Relaxed structures: P42/mnm TaO2(100) on F-43m BN(110)

5 cells of TaO2(100) on 8 of BN(110), with [012] along [1-1-4]; the film is strained by +3.3% and +1.1% in the plane and −3.2% along its normal. The learned potential PET-MAD placed the film on the substrate, for up to three pairs of terminations. DFT then relaxed up to 6 Å on each side of the interface, with the rest of the substrate held and the rest of the film rigid, and the same atoms of each slab alone.

The strained slab of P42/mnm TaO2(100) alone (50 O and 25 Ta atoms), relaxed in r2SCAN+rVV10:
75
Lattice="2.5531 7.2211 0 -10.2122 0 0 0 0 25.6" pbc="T T F"
O -4.966 7.14 6.735
O -2.614 2.821 6.772
O -0.269 4.737 7.112
O -7.917 6.188 7.083
O -5.48 2.025 7.187
Ta -1.335 3.365 8.108
Ta -6.182 6.434 8.053
Ta -6.441 0.663 8.173
Ta -3.801 2.19 8.182
Ta 1.238 5.089 8.173
O -4.511 0.388 8.931
O 0.654 3.231 8.893
O -2.023 1.662 9.005
O -7.077 4.708 8.964
O -4.474 6.057 9.022
O -9.662 0.363 9.329
O -1.918 4.71 9.36
O -7.094 1.944 9.486
O -4.591 3.384 9.485
O 0.535 6.231 9.476
Ta -9.054 1.982 10.441
Ta -1.134 0.691 10.513
Ta -6.396 3.592 10.527
Ta -3.603 5.038 10.505
Ta -1.346 6.369 10.484
O -8.157 3.709 11.427
O -5.608 5.168 11.426
O -3.061 0.835 11.475
O -0.53 2.367 11.52
O -3.051 6.699 11.54
O -8.13 0.883 11.825
O -3.124 3.674 11.831
O 2.002 6.55 11.823
O -5.641 2.345 11.874
O -0.451 5.228 11.868
Ta -6.382 0.668 12.884
Ta -3.829 2.112 12.884
Ta -1.276 3.557 12.884
Ta 1.277 5.001 12.884
Ta -6.382 6.445 12.884
O -4.589 0.491 13.945
O -2.036 1.935 13.945
O 0.517 3.379 13.945
O -7.143 4.823 13.945
O -4.589 6.268 13.945
O -9.669 0.448 14.295
O -7.116 1.892 14.295
O -4.563 3.336 14.295
O -2.01 4.781 14.295
O 0.543 6.225 14.295
Ta -1.285 0.692 15.277
Ta -8.944 2.137 15.277
Ta -6.391 3.581 15.277
Ta -3.838 5.025 15.277
Ta -1.285 6.469 15.277
O -3.101 0.915 16.355
O -0.548 2.359 16.355
O -8.207 3.804 16.355
O -5.655 5.248 16.355
O -3.101 6.692 16.355
O -8.281 1.024 16.86
O -5.728 2.468 16.86
O -3.175 3.912 16.86
O -0.622 5.357 16.86
O 1.931 6.801 16.86
Ta -6.4 0.687 17.613
Ta -3.847 2.131 17.613
Ta -1.294 3.575 17.613
Ta 1.259 5.02 17.613
Ta -6.4 6.464 17.613
O -4.932 1.069 18.824
O -2.379 2.513 18.824
O 0.174 3.957 18.824
O -7.485 5.401 18.824
O -4.932 6.846 18.824
